Relaxed structures: P3221 SiO2(10-10) on Cm ScAl3N4(010) [wurtzite (11-20)]

2 cells of SiO2(10-10) on 1 of ScAl3N4(010), with [0001] along [001]; the film is strained by +3.9% and +3.7% in the plane and −1.7% along its normal. The learned potential PET-MAD placed the film on the substrate, for up to three pairs of terminations. DFT then relaxed up to 6 Å on each side of the interface, with the rest of the substrate held and the rest of the film rigid, and the same atoms of each slab alone.

The interface (36 Al, 48 N, 60 O, 12 Sc and 30 Si atoms), relaxed in r2SCAN+rVV10:
186
Lattice="5.592 0 0 0.0003 10.1111 0 0 0 53.76" pbc="T T F"
Sc 2.716 4.989 7.389
N 4.553 9.406 7.47
N 4.642 4.471 7.673
N 2.779 6.927 7.75
Al 3.014 0.13 7.839
N 2.858 1.934 7.755
Al 4.407 7.66 7.874
Al 4.484 2.709 7.966
N 1.727 4.414 9.084
Sc 0.026 10.06 9.065
Al 1.829 2.548 9.21
Al 5.574 5.096 9.162
N 0.002 7.06 9.217
Al 1.869 7.601 9.206
N 2.005 9.515 9.203
N 0.006 2.033 9.261
Sc 2.772 5.04 10.741
N 4.581 9.48 10.742
Al 2.841 0.035 10.81
N 2.82 2.008 10.814
N 4.776 4.523 10.806
N 2.784 7.117 10.829
Al 4.636 7.603 10.835
Al 4.686 2.615 10.851
N 0.002 2.079 12.395
Al 1.863 2.544 12.395
N 1.758 4.414 12.395
Al 0.037 5.108 12.395
N 0.039 7.068 12.395
Al 1.907 7.681 12.395
N 1.998 9.583 12.395
Sc 0.002 10.11 12.395
Al 2.833 0.052 13.996
N 2.835 2.012 13.996
Al 4.702 2.625 13.996
N 4.794 4.527 13.996
Sc 2.797 5.054 13.996
N 2.798 7.134 13.996
Al 4.659 7.6 13.996
N 4.554 9.47 13.996
N 0.002 2.079 15.597
Al 1.863 2.544 15.597
N 1.758 4.414 15.597
Al 0.037 5.108 15.597
N 0.039 7.068 15.597
Al 1.907 7.681 15.597
N 1.998 9.583 15.597
Sc 0.002 10.11 15.597
Al 2.833 0.052 17.198
N 2.835 2.012 17.198
Al 4.702 2.625 17.198
N 4.794 4.527 17.198
Sc 2.797 5.054 17.198
N 2.798 7.134 17.198
Al 4.659 7.6 17.198
N 4.554 9.47 17.198
N 0.002 2.079 18.798
Al 1.863 2.544 18.798
N 1.758 4.414 18.798
Al 0.037 5.108 18.798
N 0.039 7.068 18.798
Al 1.907 7.681 18.798
N 1.998 9.583 18.798
Sc 0.002 10.11 18.798
Al 2.833 0.055 20.405
N 2.832 2.02 20.389
Al 4.701 2.606 20.381
N 4.787 4.517 20.396
Sc 2.79 5.031 20.426
N 2.81 7.107 20.357
Al 4.658 7.609 20.382
N 4.57 9.489 20.444
N 0.012 2.04 21.929
N 0.046 7.059 21.941
Al 1.912 7.651 21.936
Al 1.857 2.521 21.987
Al 0.037 5.102 21.976
N 1.981 9.559 22.002
N 1.773 4.414 22.096
Sc 5.576 10.087 22.109
N 2.856 1.961 23.538
N 2.862 7.082 23.457
Al 2.803 0.01 23.599
Al 4.722 2.499 23.562
N 4.766 4.413 23.574
Al 4.695 7.57 23.579
Sc 2.817 5.038 23.701
N 4.528 9.433 23.771
N 0.141 1.806 24.931
Al 0.129 5.13 24.945
N 0.195 6.906 24.934
Al 1.911 7.552 25.029
Al 1.847 2.414 25.107
N 1.901 9.436 25.228
N 1.715 4.28 25.426
Sc 5.386 10.09 25.49
O 2.855 6.609 26.223
O 2.847 1.614 26.378
Si 2.414 0.104 26.649
Si 2.405 5.155 26.727
O 3.693 4.292 27.283
O 3.715 9.383 27.283
O 1.072 0.201 27.645
O 1.264 5.36 27.866
O 5.287 2.44 28.445
O 5.28 7.513 28.461
Si 4.267 3.699 28.68
Si 4.259 8.75 28.708
Si 0.378 1.03 28.898
Si 0.374 6.109 28.967
O 4.898 4.992 29.437
O 4.908 10.045 29.448
O 3.051 8.249 29.628
O 3.102 3.214 29.666
O 1.425 1.322 30.075
O 1.292 6.436 30.239
Si 2.235 2.51 30.809
Si 2.219 7.59 30.838
O 1.234 3.616 31.438
O 1.276 8.751 31.441
O 3.135 1.82 31.96
O 3.135 6.876 31.96
O 5.45 0.602 32.559
O 5.45 5.657 32.559
Si 0.573 4.218 32.79
Si 0.573 9.274 32.79
Si 4.339 1.689 33.039
Si 4.339 6.745 33.039
O 5.058 3.127 33.271
O 5.058 8.182 33.271
O 1.774 4.351 33.872
O 1.774 9.406 33.872
O 3.646 1.175 34.407
O 3.646 6.231 34.407
Si 2.456 0.242 34.99
Si 2.456 5.297 34.99
O 1.266 1.175 35.573
O 1.266 6.231 35.573
O 3.135 4.348 36.109
O 3.135 9.404 36.109
O 5.45 3.129 36.708
O 5.45 8.185 36.708
Si 0.573 1.69 36.939
Si 0.573 6.746 36.939
Si 4.339 4.217 37.189
Si 4.339 9.273 37.189
O 5.058 0.599 37.42
O 5.058 5.654 37.42
O 1.773 1.823 38.021
O 1.774 6.878 38.021
O 3.646 3.703 38.556
O 3.646 8.759 38.556
Si 2.456 2.769 39.14
Si 2.456 7.825 39.14
O 1.266 3.703 39.722
O 1.266 8.759 39.722
O 3.135 1.82 40.259
O 3.135 6.876 40.259
O 5.45 0.602 40.858
O 5.45 5.657 40.858
Si 0.573 4.218 41.089
Si 0.573 9.274 41.089
Si 4.337 1.689 41.336
Si 4.337 6.745 41.336
O 5.066 3.121 41.583
O 5.066 8.176 41.583
O 1.768 4.352 42.181
O 1.768 9.407 42.181
O 3.616 1.191 42.696
O 3.616 6.246 42.696
Si 2.414 0.284 43.289
Si 2.414 5.34 43.289
O 1.203 1.119 43.914
O 1.203 6.174 43.914
O 3.156 4.379 44.401
O 3.156 9.434 44.401
O 5.094 2.702 45.07
O 5.095 7.757 45.07
Si 4.513 4.139 45.161
Si 4.513 9.195 45.161
Si 0.715 1.575 45.442
Si 0.715 6.631 45.442
O 5.294 0.256 45.832
O 5.294 5.312 45.832
O 1.814 2.017 46.401
O 1.814 7.072 46.401

The strained slab of P3221 SiO2(10-10) alone (60 O and 30 Si atoms), relaxed in r2SCAN+rVV10:
90
Lattice="5.592 0 0 0.0003 10.1111 0 0 0 34.56" pbc="T T F"
O 3.893 1.623 7.541
O 3.936 6.772 7.714
Si 2.87 0.785 8.275
Si 2.886 5.88 8.339
O 1.321 1.139 8.52
O 1.323 6.203 8.521
O 3.24 4.492 9.081
O 3.236 9.55 9.084
O 5.473 3.1 9.691
O 5.489 8.172 9.721
Si 0.612 1.679 9.878
Si 0.607 6.739 9.88
Si 4.423 4.219 10.173
Si 4.417 9.281 10.175
O 5.169 0.578 10.455
O 5.178 5.624 10.458
O 1.859 1.86 10.918
O 1.865 6.907 10.916
O 3.677 3.733 11.523
O 3.67 8.794 11.525
Si 2.486 2.79 12.084
Si 2.484 7.844 12.083
O 1.282 3.705 12.667
O 1.278 8.755 12.667
O 3.147 1.828 13.204
O 3.147 6.883 13.204
O 5.462 0.609 13.802
O 5.462 5.664 13.802
Si 0.585 4.225 14.034
Si 0.585 9.281 14.034
Si 4.351 1.697 14.283
Si 4.351 6.752 14.283
O 5.07 3.134 14.515
O 5.07 8.19 14.515
O 1.786 4.358 15.115
O 1.786 9.414 15.115
O 3.658 1.183 15.65
O 3.658 6.238 15.65
Si 2.468 0.249 16.234
Si 2.468 5.304 16.234
O 1.278 1.183 16.816
O 1.278 6.238 16.816
O 3.147 4.355 17.353
O 3.147 9.411 17.353
O 5.462 3.137 17.952
O 5.462 8.192 17.952
Si 0.585 1.698 18.183
Si 0.585 6.753 18.183
Si 4.351 4.224 18.432
Si 4.351 9.28 18.432
O 5.07 0.606 18.664
O 5.07 5.662 18.664
O 1.785 1.83 19.265
O 1.786 6.886 19.265
O 3.658 3.711 19.8
O 3.658 8.766 19.8
Si 2.468 2.777 20.383
Si 2.468 7.832 20.383
O 1.278 3.711 20.966
O 1.278 8.766 20.966
O 3.147 1.828 21.503
O 3.147 6.883 21.503
O 5.462 0.609 22.101
O 5.462 5.664 22.101
Si 0.585 4.225 22.333
Si 0.585 9.281 22.333
Si 4.349 1.696 22.58
Si 4.349 6.752 22.58
O 5.078 3.128 22.827
O 5.078 8.184 22.827
O 1.78 4.359 23.425
O 1.78 9.415 23.425
O 3.628 1.198 23.939
O 3.628 6.253 23.939
Si 2.426 0.292 24.533
Si 2.426 5.347 24.533
O 1.215 1.126 25.158
O 1.215 6.181 25.158
O 3.168 4.386 25.645
O 3.168 9.442 25.645
O 5.106 2.709 26.313
O 5.107 7.765 26.313
Si 4.525 4.147 26.405
Si 4.525 9.202 26.405
Si 0.727 1.583 26.686
Si 0.727 6.638 26.686
O 5.306 0.263 27.076
O 5.306 5.319 27.076
O 1.826 2.024 27.645
O 1.826 7.08 27.645

The interface (36 Al, 48 N, 60 O, 12 Sc and 30 Si atoms), relaxed in r2SCAN+rVV10:
186
Lattice="5.592 0 0 0.0003 10.1111 0 0 0 53.76" pbc="T T F"
Sc 2.716 4.989 7.453
N 4.553 9.406 7.535
N 4.642 4.471 7.737
N 2.858 1.934 7.82
N 2.779 6.927 7.814
Al 3.014 0.13 7.904
Al 4.407 7.66 7.938
Al 4.484 2.709 8.031
N 1.727 4.414 9.148
Sc 0.026 10.06 9.129
Al 5.574 5.096 9.227
N 0.006 2.033 9.325
Al 1.829 2.548 9.274
N 0.002 7.06 9.282
Al 1.869 7.601 9.27
N 2.005 9.515 9.268
Sc 2.772 5.04 10.806
N 4.581 9.48 10.806
Al 2.841 0.035 10.874
N 2.82 2.008 10.879
Al 4.686 2.615 10.916
N 4.776 4.523 10.871
N 2.784 7.117 10.894
Al 4.636 7.603 10.899
N 0.002 2.079 12.46
Al 1.863 2.544 12.46
N 1.758 4.414 12.46
Al 0.037 5.108 12.46
N 0.039 7.068 12.46
Al 1.907 7.681 12.46
N 1.998 9.583 12.46
Sc 0.002 10.11 12.46
Al 2.833 0.052 14.061
N 2.835 2.012 14.061
Al 4.702 2.625 14.061
N 4.794 4.527 14.061
Sc 2.797 5.054 14.061
N 2.798 7.134 14.061
Al 4.659 7.6 14.061
N 4.554 9.47 14.061
N 0.002 2.079 15.661
Al 1.863 2.544 15.661
N 1.758 4.414 15.661
Al 0.037 5.108 15.661
N 0.039 7.068 15.661
Al 1.907 7.681 15.661
N 1.998 9.583 15.661
Sc 0.002 10.11 15.661
Al 2.833 0.052 17.262
N 2.835 2.012 17.262
Al 4.702 2.625 17.262
N 4.794 4.527 17.262
Sc 2.797 5.054 17.262
N 2.798 7.134 17.262
Al 4.659 7.6 17.262
N 4.554 9.47 17.262
N 0.002 2.079 18.863
Al 1.863 2.544 18.863
N 1.758 4.414 18.863
Al 0.037 5.108 18.863
N 0.039 7.068 18.863
Al 1.907 7.681 18.863
N 1.998 9.583 18.863
Sc 0.002 10.11 18.863
Al 4.695 2.617 20.432
N 4.777 4.523 20.438
Al 4.655 7.605 20.443
Al 2.828 0.049 20.477
N 2.824 2.016 20.466
Sc 2.782 5.026 20.505
N 2.802 7.108 20.452
N 4.558 9.482 20.486
N 5.59 2.034 21.971
Al 1.835 2.525 22.05
Al 0.008 5.11 22.039
N 0.04 7.066 21.995
Al 1.906 7.643 22.041
N 1.985 9.554 22.098
Sc 5.574 10.082 22.132
N 1.746 4.411 22.168
N 4.682 4.434 23.531
Al 4.694 2.543 23.575
N 2.843 7.101 23.644
Al 4.702 7.524 23.649
Al 2.811 0.017 23.685
N 2.831 1.97 23.653
N 4.525 9.409 23.748
Sc 2.733 5.035 23.804
N 0.109 1.851 24.948
N 0.219 6.729 24.916
Al 1.759 2.488 25.122
Al 5.492 4.945 25.129
Al 1.793 7.584 25.121
N 1.939 9.518 25.419
Sc 5.382 10.064 25.443
N 1.676 4.341 25.581
O 4.471 3.977 26.249
O 4.723 8.581 26.611
O 2.82 1.742 26.68
O 2.664 6.76 26.755
Si 2.143 0.15 26.957
Si 1.971 5.167 27.035
Si 3.778 3.074 27.343
Si 3.675 7.926 27.551
O 0.697 0.536 27.662
O 0.593 5.541 27.813
O 2.777 4.171 28.048
O 2.756 9.214 28.035
O 4.616 2.334 28.506
O 4.33 7.173 28.822
Si 0.128 1.264 29.014
Si 0.061 6.283 29.133
O 1.403 2.014 29.665
O 1.331 7.138 29.675
O 5.026 0.244 30.079
O 5.129 5.199 30.211
O 2.807 3.983 30.835
O 2.814 9.035 30.84
Si 2.087 2.552 31.033
Si 2.085 7.608 31.032
Si 3.912 0.028 31.274
Si 3.912 5.083 31.274
O 3.193 1.465 31.506
O 3.193 6.521 31.506
O 0.885 2.689 32.107
O 0.886 7.745 32.107
O 4.605 4.57 32.642
O 4.605 9.625 32.642
Si 0.203 3.636 33.225
Si 0.203 8.691 33.225
O 1.393 4.57 33.807
O 1.393 9.625 33.807
O 5.116 2.687 34.344
O 5.116 7.742 34.344
O 2.801 1.468 34.943
O 2.801 6.523 34.943
Si 2.086 0.029 35.174
Si 2.086 5.085 35.174
Si 3.912 2.556 35.424
Si 3.912 7.611 35.424
O 3.193 3.993 35.656
O 3.193 9.049 35.656
O 0.885 0.162 36.256
O 0.885 5.217 36.256
O 4.605 2.042 36.791
O 4.605 7.097 36.791
Si 0.203 1.108 37.375
Si 0.203 6.163 37.375
O 1.393 2.042 37.957
O 1.393 7.098 37.957
O 5.116 0.159 38.494
O 5.116 5.215 38.494
O 2.801 3.996 39.093
O 2.801 9.051 39.093
Si 2.086 2.557 39.324
Si 2.086 7.612 39.324
Si 3.912 0.028 39.573
Si 3.912 5.083 39.573
O 3.193 1.465 39.805
O 3.193 6.521 39.805
O 0.885 2.689 40.406
O 0.886 7.745 40.406
O 4.607 4.566 40.94
O 4.607 9.621 40.94
Si 0.22 3.652 41.52
Si 0.22 8.708 41.52
O 1.403 4.595 42.098
O 1.403 9.65 42.098
O 5.18 2.723 42.681
O 5.181 7.778 42.681
O 2.94 1.393 43.173
O 2.94 6.449 43.173
Si 2.149 0.009 43.451
Si 2.15 5.065 43.451
Si 3.953 2.523 43.73
Si 3.953 7.579 43.73
O 3.169 3.915 43.94
O 3.169 8.971 43.94
O 0.98 0.304 44.548
O 0.98 5.359 44.548
O 4.661 2.01 45.099
O 4.662 7.065 45.099
Si 0.589 1.599 45.428
Si 0.589 6.655 45.428
O 1.539 2.353 46.328
O 1.539 7.409 46.328

The strained slab of P3221 SiO2(10-10) alone (60 O and 30 Si atoms), relaxed in r2SCAN+rVV10:
90
Lattice="5.592 0 0 0.0003 10.1111 0 0 0 34.56" pbc="T T F"
O 5.146 7.784 7.162
O 2.803 3.269 7.577
O 3.25 5.846 7.949
Si 4.177 7.197 8.185
O 2.967 0.935 8.645
Si 2.55 4.588 8.615
O 2.914 8.29 8.621
Si 3.627 2.443 8.746
Si 2.278 9.656 8.842
O 5.144 1.964 9.131
O 1.102 4.963 9.279
O 0.884 9.847 9.527
O 4.784 6.876 9.688
O 3.385 3.699 9.774
Si 0.262 1.063 10.275
Si 0.326 5.961 10.333
O 1.419 1.947 10.972
O 1.448 6.964 10.969
O 4.924 0.322 11.357
O 5.158 5.128 11.521
O 2.826 9.002 12.068
O 2.756 3.987 12.219
Si 2.09 2.53 12.348
Si 2.088 7.554 12.316
Si 3.917 0.004 12.577
Si 3.918 5.059 12.577
O 3.199 1.441 12.809
O 3.199 6.497 12.809
O 0.891 2.665 13.41
O 0.891 7.721 13.41
O 4.611 4.545 13.945
O 4.611 9.601 13.945
Si 0.209 3.612 14.528
Si 0.209 8.667 14.528
O 1.399 4.546 15.111
O 1.399 9.601 15.111
O 5.122 2.663 15.648
O 5.122 7.718 15.648
O 2.807 1.444 16.246
O 2.807 6.499 16.246
Si 2.091 0.005 16.478
Si 2.092 5.06 16.478
Si 3.918 2.532 16.727
Si 3.918 7.587 16.727
O 3.199 3.969 16.959
O 3.199 9.024 16.959
O 0.891 0.137 17.559
O 0.891 5.193 17.559
O 4.611 2.018 18.095
O 4.611 7.073 18.095
Si 0.209 1.084 18.678
Si 0.209 6.139 18.678
O 1.399 2.018 19.26
O 1.399 7.073 19.26
O 5.121 0.135 19.797
O 5.122 5.19 19.797
O 2.807 3.972 20.396
O 2.807 9.027 20.396
Si 2.092 2.533 20.627
Si 2.092 7.588 20.627
Si 3.917 0.004 20.876
Si 3.918 5.059 20.876
O 3.199 1.441 21.108
O 3.199 6.497 21.108
O 0.891 2.665 21.709
O 0.891 7.721 21.709
O 4.613 4.542 22.243
O 4.613 9.597 22.243
Si 0.226 3.628 22.824
Si 0.226 8.684 22.824
O 1.409 4.571 23.401
O 1.409 9.626 23.401
O 5.186 2.698 23.984
O 5.186 7.754 23.984
O 2.946 1.369 24.477
O 2.946 6.425 24.477
Si 2.155 5.041 24.755
Si 2.156 10.097 24.755
Si 3.959 2.499 25.033
Si 3.959 7.555 25.033
O 3.175 3.891 25.243
O 3.175 8.947 25.243
O 0.985 0.28 25.852
O 0.986 5.335 25.852
O 4.667 1.985 26.402
O 4.668 7.041 26.402
Si 0.594 1.575 26.732
Si 0.595 6.63 26.732
O 1.545 2.329 27.631
O 1.545 7.385 27.631
